Relaxed structures: Sn2As2Te5

The As and Sn atoms of Sn2As2Te5 were arranged in different patterns on the sites that they share. All patterns used one cell of 18 atoms with 8 of these sites, and the atoms and the lattice relaxed.

Sn2As2Te5 (P-3m1), P-3m1 order with 29% unlike pairs, relaxed in r2SCAN+rVV10 (VASP):
{"group": "P-3m1", "cell": {"a": 4.235, "c": 17.193}, "sites": [["As", "2c", 0, 0, 0.3301], ["Sn", "2d", "1/3", "2/3", 0.1139], ["Te", "1a", 0, 0, 0], ["Te", "2d", "1/3", "2/3", 0.4159], ["Te", "2d", "1/3", "2/3", 0.7753]]}

Sn2As2Te5 (P-3m1), P-3m1 order with 29% unlike pairs, relaxed in rev-vdW-DF2 (VASP):
{"group": "P-3m1", "cell": {"a": 4.267, "c": 17.002}, "sites": [["As", "2c", 0, 0, 0.3353], ["Sn", "2d", "1/3", "2/3", 0.1158], ["Te", "1a", 0, 0, 0], ["Te", "2d", "1/3", "2/3", 0.4231], ["Te", "2d", "1/3", "2/3", 0.7707]]}

Sn2As2Te5 (P3m1), P3m1 order with 36% unlike pairs, relaxed in rev-vdW-DF2 (VASP):
{"group": "P3m1", "cell": {"a": 4.252, "c": 34.592}, "sites": [["As", "1a", 0, 0, 0.1659], ["As", "1b", "1/3", "2/3", 0.5481], ["As", "1c", "2/3", "1/3", 0.4468], ["As", "1c", "2/3", "1/3", 0.949], ["Sn", "1a", 0, 0, 0.3357], ["Sn", "1a", 0, 0, 0.6585], ["Sn", "1a", 0, 0, 0.8378], ["Sn", "1b", "1/3", "2/3", 0.0575], ["Te", "1a", 0, 0, 0.497], ["Te", "1a", 0, 0, 0.9997], ["Te", "1b", "1/3", "2/3", 0.209], ["Te", "1b", "1/3", "2/3", 0.4022], ["Te", "1b", "1/3", "2/3", 0.7061], ["Te", "1b", "1/3", "2/3", 0.9045], ["Te", "1c", "2/3", "1/3", 0.1126], ["Te", "1c", "2/3", "1/3", 0.2874], ["Te", "1c", "2/3", "1/3", 0.5922], ["Te", "1c", "2/3", "1/3", 0.79]]}

Sn2As2Te5 (P3m1), P3m1 order with 21% unlike pairs, relaxed in r2SCAN+rVV10 (VASP):
{"group": "P3m1", "cell": {"a": 4.231, "c": 34.558}, "sites": [["As", "1a", 0, 0, 0.1643], ["As", "1a", 0, 0, 0.3309], ["As", "1a", 0, 0, 0.6598], ["As", "1b", "1/3", "2/3", 0.0629], ["Sn", "1a", 0, 0, 0.8349], ["Sn", "1b", "1/3", "2/3", 0.5521], ["Sn", "1c", "2/3", "1/3", 0.4386], ["Sn", "1c", "2/3", "1/3", 0.9543], ["Te", "1a", 0, 0, 0.0171], ["Te", "1a", 0, 0, 0.4945], ["Te", "1b", "1/3", "2/3", 0.207], ["Te", "1b", "1/3", "2/3", 0.3828], ["Te", "1b", "1/3", "2/3", 0.7021], ["Te", "1b", "1/3", "2/3", 0.9053], ["Te", "1c", "2/3", "1/3", 0.1117], ["Te", "1c", "2/3", "1/3", 0.2878], ["Te", "1c", "2/3", "1/3", 0.6063], ["Te", "1c", "2/3", "1/3", 0.7875]]}

Sn2As2Te5 (P3m1), P3m1 order with 21% unlike pairs, relaxed in rev-vdW-DF2 (VASP):
{"group": "P3m1", "cell": {"a": 4.263, "c": 34.206}, "sites": [["As", "1a", 0, 0, 0.1664], ["As", "1a", 0, 0, 0.3289], ["As", "1a", 0, 0, 0.6629], ["As", "1b", "1/3", "2/3", 0.0635], ["Sn", "1a", 0, 0, 0.833], ["Sn", "1b", "1/3", "2/3", 0.5537], ["Sn", "1c", "2/3", "1/3", 0.4384], ["Sn", "1c", "2/3", "1/3", 0.9526], ["Te", "1a", 0, 0, 0.0171], ["Te", "1a", 0, 0, 0.4946], ["Te", "1b", "1/3", "2/3", 0.2099], ["Te", "1b", "1/3", "2/3", 0.3807], ["Te", "1b", "1/3", "2/3", 0.7059], ["Te", "1b", "1/3", "2/3", 0.9025], ["Te", "1c", "2/3", "1/3", 0.1126], ["Te", "1c", "2/3", "1/3", 0.2847], ["Te", "1c", "2/3", "1/3", 0.6086], ["Te", "1c", "2/3", "1/3", 0.7841]]}

Sn2As2Te5 (P-3m1), P-3m1 order with 14% unlike pairs, relaxed in r2SCAN+rVV10 (VASP):
{"group": "P-3m1", "cell": {"a": 4.224, "c": 34.89}, "sites": [["As", "2c", 0, 0, 0.0809], ["As", "2d", "1/3", "2/3", 0.8187], ["Sn", "2c", 0, 0, 0.4087], ["Sn", "2d", "1/3", "2/3", 0.2894], ["Te", "2c", 0, 0, 0.2266], ["Te", "2d", "1/3", "2/3", 0.1327], ["Te", "2d", "1/3", "2/3", 0.4553], ["Te", "2d", "1/3", "2/3", 0.6624], ["Te", "2d", "1/3", "2/3", 0.9618]]}

Sn2As2Te5 (P-3m1), P-3m1 order with 14% unlike pairs, relaxed in rev-vdW-DF2 (VASP):
{"group": "P-3m1", "cell": {"a": 4.256, "c": 34.567}, "sites": [["As", "2c", 0, 0, 0.0796], ["As", "2d", "1/3", "2/3", 0.8188], ["Sn", "2c", 0, 0, 0.4106], ["Sn", "2d", "1/3", "2/3", 0.2913], ["Te", "2c", 0, 0, 0.2269], ["Te", "2d", "1/3", "2/3", 0.1321], ["Te", "2d", "1/3", "2/3", 0.4583], ["Te", "2d", "1/3", "2/3", 0.6594], ["Te", "2d", "1/3", "2/3", 0.9639]]}
